Relaxed point defects in Y2S3 (R-3c)

Each is one defect in a periodic cell, named by the atoms that it adds and removes. Nearby atoms may have rearranged, and its site needn't be the most stable one. Unless it was free, the lattice is the bulk crystal's, which may come from another functional.

P in place of one S atom (PS29Y20, charge +1), relaxed in r2SCAN+rVV10:
50
Lattice="0 -7.9397 -6.1434 10.3139 -5.9548 0 -3.438 -9.9246 6.1434" pbc="T T T"
Y 3.527 -9.859 -5.783
S 4.753 -11.955 -4.667
S 7.784 -13.715 -4.646
S 1.666 -9.642 -3.655
Y -0.191 -7.729 -3.472
Y 3.389 -13.939 -3.403
Y 6.731 -11.922 -2.804
Y 3.445 -5.935 -2.781
Y 0.035 -11.872 -2.692
P 2.089 -8.322 -1.953
S 5.876 -18.013 -1.606
S 2.371 -15.726 -1.561
S 5.463 -13.921 -1.551
S -1.347 -13.848 -1.562
S -1.124 -9.699 -1.622
S 5.836 -6.155 -1.564
S 2.388 -12.224 -1.476
S 9.127 -12.167 -1.517
S 5.854 -9.746 -1.549
S 8.978 -7.899 -1.484
S 2.38 -3.761 -1.45
Y -0.11 -4.114 -0.491
Y -0.024 -15.853 -0.34
Y 6.877 -15.854 -0.322
Y 3.493 -10.082 -0.285
Y 0.021 -8.049 0.227
Y 6.857 -19.792 0.273
Y 3.425 -13.977 0.346
Y 6.827 -7.947 0.297
S 1.035 -5.695 1.424
S 4.485 -20.081 1.541
S 1.132 -17.585 1.477
S 4.83 -15.904 1.543
S -2.089 -15.786 1.529
S 1.002 -14.067 1.55
S 7.98 -14.088 1.541
S -2.398 -11.699 1.531
S 1.363 -9.959 1.529
S 8.373 -9.799 1.537
S 4.396 -8.149 1.454
S 4.503 -11.802 1.566
Y 3.479 -17.874 2.746
Y 6.943 -11.877 2.702
Y -0.032 -11.894 2.781
Y 6.885 -15.853 3.385
Y 3.447 -9.945 3.381
S 5.857 -13.659 4.565
S 2.066 -11.9 4.628
S -1.094 -10.145 4.701
Y 3.451 -13.902 5.77

P in place of one S atom (PS29Y20, charge +3), loosely relaxed in r2SCAN+rVV10:
50
Lattice="0 -7.9397 -6.1434 10.3139 -5.9548 0 -3.438 -9.9246 6.1434" pbc="T T T"
Y 3.438 -9.919 -5.814
S 7.746 -13.796 -4.573
S 4.845 -11.844 -4.546
S 1.057 -10.224 -4.549
Y -0.151 -7.955 -3.649
Y 3.552 -13.739 -3.231
Y 6.949 -11.866 -2.68
Y -0.145 -11.825 -2.688
Y 3.58 -5.815 -2.749
S 5.812 -18.028 -1.607
S -1.353 -13.936 -1.592
S 9.485 -12.2 -1.615
S 5.719 -9.723 -1.574
S -1.044 -9.65 -1.605
S 8.941 -8.023 -1.596
S 5.971 -6.157 -1.593
S 2.424 -15.645 -1.544
S 2.25 -12.143 -1.516
S 2.411 -3.735 -1.543
S 5.53 -13.818 -1.448
Y 0.032 -3.971 -0.417
Y 0.003 -15.903 -0.326
Y 6.805 -15.918 -0.324
Y 3.358 -10.088 -0.312
P 2.796 -7.074 -0.147
Y 6.931 -8.018 0.19
Y 6.922 -19.872 0.322
Y 3.425 -13.924 0.403
Y -0.185 -8.072 0.371
S 1.415 -6.04 1.148
S 4.241 -7.913 1.242
S 8.312 -10.07 1.444
S 4.787 -15.905 1.527
S 7.819 -14.096 1.538
S 1.008 -14.039 1.524
S -2.402 -11.692 1.487
S 4.447 -11.64 1.523
S 1.341 -9.925 1.545
S 4.553 -20.102 1.574
S 0.947 -17.677 1.619
S -2.033 -15.891 1.614
Y 3.411 -17.912 2.66
Y -0.054 -11.877 2.762
Y 6.835 -11.93 2.772
Y 6.845 -15.891 3.401
Y 3.341 -9.955 3.45
S 5.839 -13.717 4.636
S 2.055 -11.92 4.62
S -1.08 -10.116 4.636
Y 3.44 -13.889 5.846

P in place of one S atom (PS29Y20, charge +2, atomic moments summing to 0.6 μB), relaxed in r2SCAN+rVV10:
50
Lattice="0 -7.9397 -6.1434 10.3139 -5.9548 0 -3.438 -9.9246 6.1434" pbc="T T T"
Y 3.423 -9.908 -5.823
S 7.76 -13.775 -4.58
S 4.819 -11.855 -4.564
S 1.052 -10.126 -4.561
Y -0.168 -7.946 -3.575
Y 3.411 -13.757 -3.33
Y -0.09 -11.902 -2.764
Y 6.901 -11.889 -2.686
Y 3.574 -5.82 -2.749
S 5.813 -18.032 -1.58
S 2.409 -15.683 -1.559
S 5.5 -13.911 -1.555
S 9.437 -12.179 -1.57
S 5.743 -9.726 -1.583
S 8.956 -8.01 -1.593
S 5.996 -6.106 -1.641
S -1.37 -13.916 -1.538
S 2.26 -12.181 -1.489
S -0.902 -9.67 -1.534
S 2.389 -3.736 -1.54
Y 6.907 -15.901 -0.363
P 2.832 -7.345 -0.383
Y 0.004 -15.891 -0.315
Y 3.384 -10.148 -0.316
Y 0.02 -3.985 -0.331
Y 6.918 -7.972 0.164
Y 6.91 -19.867 0.334
Y 3.461 -13.967 0.351
Y -0.068 -7.978 0.436
S 4.218 -7.901 1.153
S 4.838 -15.929 1.488
S 7.854 -14.084 1.523
S 1.048 -14.048 1.519
S -2.387 -11.699 1.493
S 4.468 -11.703 1.542
S 8.201 -9.94 1.492
S 1.03 -5.779 1.535
S 4.541 -20.108 1.582
S 0.975 -17.675 1.602
S -2.038 -15.896 1.626
S 1.363 -9.951 1.562
Y 3.438 -17.9 2.66
Y -0.038 -11.898 2.756
Y 6.863 -11.918 2.782
Y 6.862 -15.887 3.386
Y 3.362 -9.972 3.433
S 5.843 -13.715 4.634
S 2.06 -11.916 4.626
S -1.054 -10.099 4.61
Y 3.441 -13.878 5.847
